Relaxed point defects in Y3Al5O12 (Ia-3d)

Each is one defect in a periodic cell, named by the atoms that it adds and removes. Nearby atoms may have rearranged, and its site needn't be the most stable one. Unless it was free, the lattice is the bulk crystal's, which may come from another functional.

Na in place of one Y atom (Al20NaO48Y11, atomic moments summing to 1.7 μB), loosely relaxed in r2SCAN:
80
Lattice="6.0052 6.0052 -6.0052 6.0052 6.0052 6.0052 6.0052 -6.0052 -6.0052" pbc="T T T"
O 11.576 0.642 -10.256
Al 10.507 -0.001 -9.012
Al 9.011 3.003 -9.003
Al 14.99 3.008 -8.995
O 13.241 2.489 -8.647
O 9.376 1.213 -8.406
Al 12.016 3.006 -7.509
O 8.408 3.36 -7.223
O 7.798 -0.371 -6.615
O 6.596 -4.211 -6.377
O 11.402 1.787 -6.386
O 12.614 4.217 -6.367
Al 9.012 -1.506 -6.018
Al 6.005 0.005 -6.007
Y 9.006 1.504 -6.006
Al 9.005 4.503 -6.012
Y 15.014 4.498 -6.012
Al 6.025 5.992 -6.014
Al 12.011 5.999 -6.01
O 6.608 1.786 -5.649
O 7.779 5.642 -5.499
O 10.235 -0.376 -5.423
O 13.804 6.374 -5.401
O 8.418 -2.638 -4.803
O 14.413 2.643 -4.793
O 9.62 3.378 -4.795
Y 6.037 -2.989 -4.489
Al 6.011 2.998 -4.507
Y 12.015 3.001 -4.512
O 6.381 -0.598 -4.22
O 12.359 0.62 -4.198
O 11.647 5.398 -4.221
O 8.659 1.197 -3.622
O 15.381 4.791 -3.612
O 9.453 7.253 -3.643
O 4.787 2.396 -3.38
O 7.238 3.516 -3.37
O 13.222 8.401 -3.374
Y 4.504 0 -3.006
Al 7.514 0 -3.006
Y 10.512 0 -3.005
Al 8.987 2.997 -3.021
Na 7.51 6.007 -3.002
Al 10.519 6.003 -3.005
Y 13.513 6.004 -3.005
O 4.787 -2.398 -2.632
O 10.783 2.421 -2.63
O 13.223 3.608 -2.636
O 8.659 -1.197 -2.39
O 2.63 1.214 -2.406
O 9.452 4.754 -2.369
O 6.381 0.596 -1.791
O 5.569 5.361 -1.76
O 11.647 6.61 -1.791
Y 6.038 2.987 -1.526
Al 12.008 3.014 -1.498
Y 12.013 9.007 -1.496
O 8.418 2.636 -1.208
O 3.614 3.374 -1.231
O 9.619 8.631 -1.216
O 4.224 -0.375 -0.608
O 10.235 0.374 -0.587
O 7.778 6.367 -0.513
O 11.403 4.228 -0.371
Y 2.975 1.48 -0.016
Al 9.013 1.505 0.007
Y 8.982 4.524 0.009
Al 6.026 6.018 0.004
Al 9.005 7.506 0.001
O 5.398 1.776 0.363
O 6.596 4.208 0.365
O 11.403 10.222 0.375
O 10.229 6.379 0.602
O 9.618 2.631 1.226
Al 6.003 2.989 1.493
O 8.634 4.79 2.4
O 4.777 3.582 2.624
Al 7.503 6.005 3
Al 9.012 9.006 2.992
O 6.354 5.384 4.192

Na in place of one Y atom (Al20NaO48Y11, charge +2, atomic moments summing to 1.7 μB), loosely relaxed in r2SCAN:
80
Lattice="6.0052 6.0052 -6.0052 6.0052 6.0052 6.0052 6.0052 -6.0052 -6.0052" pbc="T T T"
O 11.573 0.647 -10.277
Al 10.536 -0.001 -9.011
Al 9.029 2.993 -9.003
O 13.252 2.488 -8.634
O 9.414 1.212 -8.398
Al 12.008 3.002 -7.505
O 8.423 3.344 -7.231
O 7.824 -0.411 -6.565
O 6.596 -4.2 -6.401
O 11.393 1.783 -6.369
O 12.631 4.224 -6.39
Al 9.039 -1.543 -5.962
Al 6.036 -0.002 -5.985
Al 11.976 -0.011 -5.975
Y 9.02 1.477 -6.025
Al 9.039 4.471 -6.028
Y 15.022 4.529 -5.988
O 6.623 1.782 -5.625
O 7.737 5.603 -5.6
O 10.234 -0.394 -5.351
O 13.829 6.419 -5.449
O 14.428 2.658 -4.785
O 9.603 3.388 -4.772
O 8.498 -2.756 -4.75
Y 6.033 -3.019 -4.497
Al 5.999 3.006 -4.511
Y 12.056 3.002 -4.519
O 6.391 -0.637 -4.217
O 12.39 0.617 -4.191
O 11.775 5.357 -4.237
O 8.655 1.164 -3.64
O 15.417 4.794 -3.617
O 9.228 6.593 -3.471
O 4.795 2.403 -3.365
O 7.241 3.527 -3.383
O 13.245 8.401 -3.378
Al 8.942 2.879 -3.1
Y 4.524 0.001 -3.005
Al 7.495 0.005 -3.005
Y 10.523 0.011 -2.998
Al 3.024 3.013 -3.013
Al 10.799 5.985 -3
Y 13.63 6.008 -3.005
Al 8.941 -2.857 -2.909
Na 7.256 6.042 -2.944
O 10.759 2.497 -2.663
O 4.795 -2.401 -2.641
O 13.248 3.608 -2.627
O 9.237 5.327 -2.56
O 8.656 -1.15 -2.365
O 2.651 1.216 -2.399
O 6.39 0.641 -1.791
O 11.767 6.645 -1.774
O 5.545 5.352 -1.718
Y 6.038 3.015 -1.508
Al 12.002 3.031 -1.515
Y 12.051 9.004 -1.49
O 8.494 2.757 -1.259
O 3.623 3.373 -1.219
O 9.596 8.62 -1.243
O 10.233 0.399 -0.651
O 4.233 -0.382 -0.608
O 11.355 4.26 -0.421
O 7.737 6.395 -0.423
Y 2.973 1.471 -0.121
Al 6.037 0.002 -0.023
Al 11.967 0.012 -0.015
Al 9.037 1.548 -0.044
Al 9.026 7.532 0.011
Y 8.972 4.538 0.114
O 5.347 1.745 0.421
O 6.594 4.197 0.397
O 11.387 10.227 0.359
O 10.236 6.39 0.602
O 9.626 2.638 1.216
Al 5.993 2.973 1.516
O 8.655 4.792 2.399
O 4.754 3.517 2.664
Al 7.533 6.007 3.003
O 6.395 5.391 4.204

Na in place of one Y atom (Al20NaO48Y11, charge +1, atomic moments summing to 2.6 μB), loosely relaxed in r2SCAN:
80
Lattice="6.0052 6.0052 -6.0052 6.0052 6.0052 6.0052 6.0052 -6.0052 -6.0052" pbc="T T T"
O 11.58 0.645 -10.254
Al 10.505 -0.001 -9.011
Al 9.015 2.997 -9.005
O 13.253 2.486 -8.628
O 9.38 1.213 -8.401
Al 12.01 3.008 -7.498
O 8.406 3.357 -7.229
O 7.795 -0.371 -6.613
O 6.603 -4.217 -6.38
O 11.404 1.782 -6.378
O 12.612 4.222 -6.367
Al 9.008 -1.503 -6.012
Al 12.006 0.004 -5.999
Y 9.003 1.499 -6.018
Al 9.014 4.49 -6.02
Y 15.009 4.505 -5.999
O 6.606 1.781 -5.649
O 7.761 5.624 -5.508
O 10.23 -0.375 -5.408
O 13.8 6.375 -5.403
O 8.414 -2.639 -4.797
O 14.412 2.647 -4.788
O 9.616 3.376 -4.791
Y 6.035 -2.987 -4.499
Al 6.004 2.995 -4.517
Y 12.015 3.018 -4.504
O 6.374 -0.603 -4.222
O 12.378 0.613 -4.199
O 11.645 5.399 -4.222
O 8.647 1.197 -3.622
O 15.386 4.79 -3.615
O 9.447 7.248 -3.645
O 4.795 2.4 -3.376
O 7.249 3.517 -3.389
O 13.226 8.401 -3.375
Al 8.998 -2.993 -2.994
Y 4.502 -0.002 -3.007
Al 7.5 -0.001 -3.005
Y 10.503 0.001 -3.005
Al 3.01 3.007 -3.011
Al 9 2.994 -3.017
Na 7.505 6.006 -3.005
Al 10.523 6.004 -3.005
Y 13.518 6.003 -3.005
O 4.795 -2.402 -2.634
O 10.786 2.411 -2.631
O 13.227 3.608 -2.635
O 8.648 -1.197 -2.389
O 2.64 1.22 -2.4
O 9.445 4.763 -2.366
O 6.374 0.602 -1.789
O 5.575 5.359 -1.763
O 11.645 6.61 -1.789
Y 6.037 2.985 -1.515
Al 12.012 3.01 -1.503
Y 12.014 8.99 -1.506
O 8.414 2.638 -1.214
O 3.621 3.381 -1.227
O 9.616 8.633 -1.22
O 4.214 -0.368 -0.605
O 10.23 0.373 -0.602
O 7.761 6.385 -0.504
O 11.397 4.223 -0.377
Al 6.005 -0.002 -0.003
Y 2.983 1.497 -0.023
Al 9.008 1.501 0
Y 8.99 4.507 0.017
Al 12.01 6.005 -0.003
Al 9.014 7.519 0.009
O 5.392 1.781 0.371
O 6.603 4.214 0.367
O 11.405 10.226 0.368
O 10.22 6.373 0.598
O 9.625 2.623 1.222
Al 6.007 2.993 1.497
O 8.644 4.783 2.394
O 4.78 3.592 2.625
Al 7.527 6.005 2.999
O 6.373 5.391 4.193
Al 6.001 5.999 5.995

Na in place of one Y atom (Al40NaO96Y23, charge -2), relaxed in r2SCAN:
160
Lattice="0 0 -12.0105 0 12.0105 0 12.0105 0 0" pbc="T T T"
Al 0.015 0 -11.981
Y 9.013 4.5 -12.003
Al 0 5.995 -12.007
Y 2.997 7.505 -11.999
Al 9.003 7.507 -12.008
Y 9.024 10.514 -11.996
Al 6.005 12.009 -12.004
Y 2.986 1.472 -11.939
O 5.428 1.79 -11.653
O 0.595 7.783 -11.665
O 6.609 4.217 -11.641
O 11.389 10.208 -11.644
O 1.781 11.629 -11.536
O 7.798 0.365 -11.406
O 4.223 5.633 -11.426
O 10.215 6.374 -11.407
O 9.585 2.645 -10.798
O 2.392 3.392 -10.802
O 8.395 8.637 -10.797
O 3.624 9.374 -10.81
Y 0.017 2.931 -10.48
Al 5.999 3.002 -10.505
Al -0.001 8.992 -10.514
Y 5.989 9.022 -10.504
O 11.582 0.649 -10.276
O 0.37 5.421 -10.224
O 6.38 6.604 -10.229
O 5.63 11.41 -10.22
O 3.431 1.268 -9.657
O 8.634 4.792 -9.614
O 2.659 7.199 -9.634
O 9.383 10.798 -9.608
O 7.215 2.397 -9.373
O 4.799 3.634 -9.375
O 10.775 8.398 -9.387
O 1.222 9.482 -9.389
Na 1.501 0 -9.008
Al 4.442 0 -9.008
Y 7.507 -0.001 -9.008
Al 10.571 0 -9.008
Al 2.988 2.973 -9.009
Al 9.008 2.997 -9.007
Al 1.512 6.005 -9.008
Y 4.502 6.005 -9.007
Al 7.506 6.005 -9.008
Y 10.517 6.005 -9.007
Al 2.987 9.038 -9.007
Al 9.008 9.014 -9.009
O 1.222 2.528 -8.627
O 10.775 3.613 -8.628
O 4.799 8.376 -8.64
O 7.215 9.613 -8.643
O 9.383 1.212 -8.408
O 2.659 4.811 -8.382
O 8.634 7.218 -8.401
O 3.431 10.742 -8.358
O 5.63 0.6 -7.796
O 6.379 5.407 -7.787
O 0.37 6.59 -7.792
O 11.582 11.361 -7.74
Al -0.001 3.019 -7.501
Y 5.989 2.988 -7.512
Al 5.999 9.009 -7.51
Y 0.017 9.079 -7.535
O 3.624 2.636 -7.206
O 8.394 3.372 -7.219
O 2.392 8.618 -7.214
O 9.585 9.365 -7.218
O 10.216 5.636 -6.608
O 4.223 6.378 -6.589
O 7.798 11.645 -6.611
O 1.781 0.381 -6.48
O 11.389 1.802 -6.372
O 0.595 4.228 -6.35
O 6.609 7.793 -6.374
O 5.428 10.22 -6.362
Y 2.986 10.538 -6.076
Al 0.015 -0.001 -6.035
Al 6.005 0.001 -6.011
Al 3.004 1.506 -5.989
Y 9.024 1.496 -6.02
Y 2.997 4.505 -6.017
Al 9.003 4.503 -6.008
Al -0.001 6.015 -6.009
Al 6.006 6.006 -6.005
Al 3.004 7.514 -5.995
Y 9.013 7.51 -6.013
Al 9.015 10.513 -6.006
O 6.619 1.789 -5.635
O 5.409 4.218 -5.634
O 11.399 7.793 -5.647
O 0.611 10.216 -5.616
O 4.238 0.379 -5.395
O 7.792 5.636 -5.397
O 1.789 6.378 -5.391
O 10.214 11.643 -5.373
O 2.408 2.657 -4.78
O 9.605 3.374 -4.79
O 3.615 8.65 -4.79
O 8.404 9.377 -4.79
Y 0.005 2.991 -4.503
Al 6.01 3 -4.505
Al -0.001 8.998 -4.511
Y 6 9.016 -4.508
O 0.344 0.626 -4.196
O 11.637 5.408 -4.216
O 5.642 6.609 -4.214
O 6.379 11.405 -4.216
O 8.634 1.221 -3.601
O 3.377 4.792 -3.599
O 9.372 7.217 -3.607
O 2.633 10.795 -3.587
O 4.798 2.399 -3.371
O 7.221 3.611 -3.371
O 1.213 8.392 -3.376
O 10.79 9.592 -3.375
Al 1.491 0 -3.002
Y 4.496 0 -3.002
Al 7.507 0 -3.002
Y 10.511 0 -3.002
Al 3.003 2.999 -2.993
Al 9.007 3.002 -3.001
Y 1.502 6.004 -3.003
Al 4.507 6.005 -3.003
Y 7.507 6.004 -3.003
Al 10.507 6.005 -3.002
Al 3.003 9.011 -3.012
Al 9.007 9.008 -3.004
O 10.79 2.418 -2.63
O 1.213 3.617 -2.63
O 7.221 8.399 -2.634
O 4.798 9.611 -2.634
O 2.633 1.216 -2.418
O 9.372 4.793 -2.399
O 3.376 7.218 -2.407
O 8.634 10.79 -2.404
O 6.379 0.606 -1.789
O 5.642 5.401 -1.791
O 11.637 6.601 -1.789
O 0.344 11.384 -1.809
Al -0.001 3.013 -1.494
Y 6 2.995 -1.497
Y 0.006 9.019 -1.502
Al 6.01 9.01 -1.5
O 8.404 2.633 -1.215
O 3.615 3.361 -1.215
O 9.605 8.636 -1.215
O 2.408 9.353 -1.225
O 10.214 0.367 -0.631
O 1.79 5.632 -0.615
O 7.792 6.374 -0.609
O 4.238 11.631 -0.61
O 0.611 1.794 -0.389
O 11.399 4.217 -0.358
O 5.408 7.792 -0.372
O 6.619 10.221 -0.37
Al 9.014 1.497 0.001
Al 3.004 4.497 -0.01
Al 6.007 6.004 0
Al 3.004 10.504 -0.016
